Relaxed crystal structures

Mn2AlSiAs4 (I-4), relaxed in r2SCAN:
{"group": "I-4", "cell": {"a": 5.783, "c": 10.997}, "sites": [["Mn", "2a", 0, 0, 0], ["Mn", "2c", 0, 0.5, 0.25], ["Si", "2b", 0, 0, 0.5], ["Al", "2d", 0, 0.5, 0.75], ["As", "8g", 0.2658, 0.2599, 0.1222]]}

LiMn2Si2Te6 (R-3), relaxed in r2SCAN:
{"group": "R-3", "cell": {"a": 6.975, "c": 22.313}, "sites": [["Li", "3b", 0, 0, 0.5], ["Mn", "6c", 0, 0, 0.3332], ["Si", "6c", 0, 0, 0.0518], ["Te", "18f", 0.3484, 0.001, 0.0806]]}

LiMn2Si2Te6 (P312), relaxed in r2SCAN:
{"group": "P312", "cell": {"a": 7.002, "c": 7.043}, "sites": [["Mn", "1c", "1/3", "2/3", 0], ["Li", "1e", "2/3", "1/3", 0], ["Mn", "1f", "2/3", "1/3", 0.5], ["Si", "2g", 0, 0, 0.1653], ["Te", "6l", 0.3404, -0.0112, 0.2598]]}

LiMn2Si2Te6 (P-31c), relaxed in r2SCAN:
{"group": "P-31c", "cell": {"a": 7, "c": 14.038}, "sites": [["Li", "2a", 0, 0, 0.25], ["Mn", "2b", 0, 0, 0], ["Mn", "2d", "2/3", "1/3", 0.25], ["Si", "4f", "1/3", "2/3", 0.3331], ["Te", "12i", 0.674, 0.654, 0.38]]}

NaMn2Si2Te6 (P-31c), relaxed in r2SCAN:
{"group": "P-31c", "cell": {"a": 7.04, "c": 14.234}, "sites": [["Na", "2a", 0, 0, 0.25], ["Mn", "2b", 0, 0, 0], ["Mn", "2d", "2/3", "1/3", 0.25], ["Si", "4f", "1/3", "2/3", 0.3325], ["Te", "12i", 0.6639, 0.6423, 0.3835]]}

LiMn2Si2Te6 (R3), relaxed in r2SCAN:
{"group": "R3", "cell": {"a": 7.023, "c": 21.248}, "sites": [["Li", "3a", 0, 0, 0], ["Mn", "3a", 0, 0, 0.1621], ["Mn", "3a", 0, 0, 0.3329], ["Si", "3a", 0, 0, 0.6086], ["Si", "3a", 0, 0, 0.7188], ["Te", "9b", -0.0035, 0.6811, 0.4184], ["Te", "9b", 0.023, 0.3474, 0.9143]]}

MnSiTe3 (P-31c), relaxed in r2SCAN:
{"group": "P-31c", "cell": {"a": 7.017, "c": 13.459}, "sites": [["Mn", "2b", 0, 0, 0], ["Mn", "2d", "2/3", "1/3", 0.25], ["Si", "4f", "1/3", "2/3", 0.3364], ["Te", "12i", 0.6727, 0.6504, 0.3824]]}

MgMn2GaSiTe6 (P31c), relaxed in r2SCAN:
{"group": "P31c", "cell": {"a": 7.064, "c": 14.179}, "sites": [["Mg", "2a", 0, 0, 0.25], ["Mn", "2a", 0, 0, 0.0041], ["Mn", "2b", "1/3", "2/3", 0.7473], ["Si", "2b", "1/3", "2/3", 0.3342], ["Ga", "2b", "1/3", "2/3", 0.1656], ["Te", "6c", 0.6754, 0.6577, 0.381], ["Te", "6c", 0.3407, 0.3126, 0.1209]]}

CaMn2GaSiTe6 (P31c), relaxed in r2SCAN:
{"group": "P31c", "cell": {"a": 7.111, "c": 14.407}, "sites": [["Ca", "2a", 0, 0, 0.25], ["Mn", "2a", 0, 0, 0.0031], ["Mn", "2b", "1/3", "2/3", 0.7442], ["Si", "2b", "1/3", "2/3", 0.3326], ["Ga", "2b", "1/3", "2/3", 0.1658], ["Te", "6c", 0.6627, 0.6423, 0.3841], ["Te", "6c", 0.3532, 0.3237, 0.1132]]}

AgMn2Si2Te6 (P-31c), relaxed in r2SCAN:
{"group": "P-31c", "cell": {"a": 7.045, "c": 14.083}, "sites": [["Ag", "2a", 0, 0, 0.25], ["Mn", "2b", 0, 0, 0], ["Mn", "2d", "2/3", "1/3", 0.25], ["Si", "4f", "1/3", "2/3", 0.3331], ["Te", "12i", 0.6704, 0.6531, 0.3808]]}

Li3Mn2SiTe6 (C2), relaxed in r2SCAN:
{"group": "C2", "cell": {"a": 14.229, "b": 6.169, "c": 8.888, "beta": 112.04}, "sites": [["Si", "2a", 0, 0, 0], ["Li", "2b", 0, -0.0115, 0.5], ["Li", "4c", 0.3346, 0.0079, 0.1611], ["Mn", "4c", 0.167, 0.4953, 0.3323], ["Te", "4c", -0.0009, 0.2322, 0.2345], ["Te", "4c", 0.3309, 0.2397, 0.4183], ["Te", "4c", 0.1581, 0.7689, 0.0836]]}

Li2AgMn2SiTe6 (C2), relaxed in r2SCAN:
{"group": "C2", "cell": {"a": 14.182, "b": 6.177, "c": 8.867, "beta": 110.62}, "sites": [["Si", "2a", 0, 0, 0], ["Ag", "2b", 0, -0.0153, 0.5], ["Li", "4c", 0.3324, 0.0074, 0.1595], ["Mn", "4c", 0.1647, 0.4991, 0.3308], ["Te", "4c", -0.0026, 0.2357, 0.2341], ["Te", "4c", 0.3271, 0.2404, 0.4141], ["Te", "4c", 0.157, 0.7703, 0.0812]]}
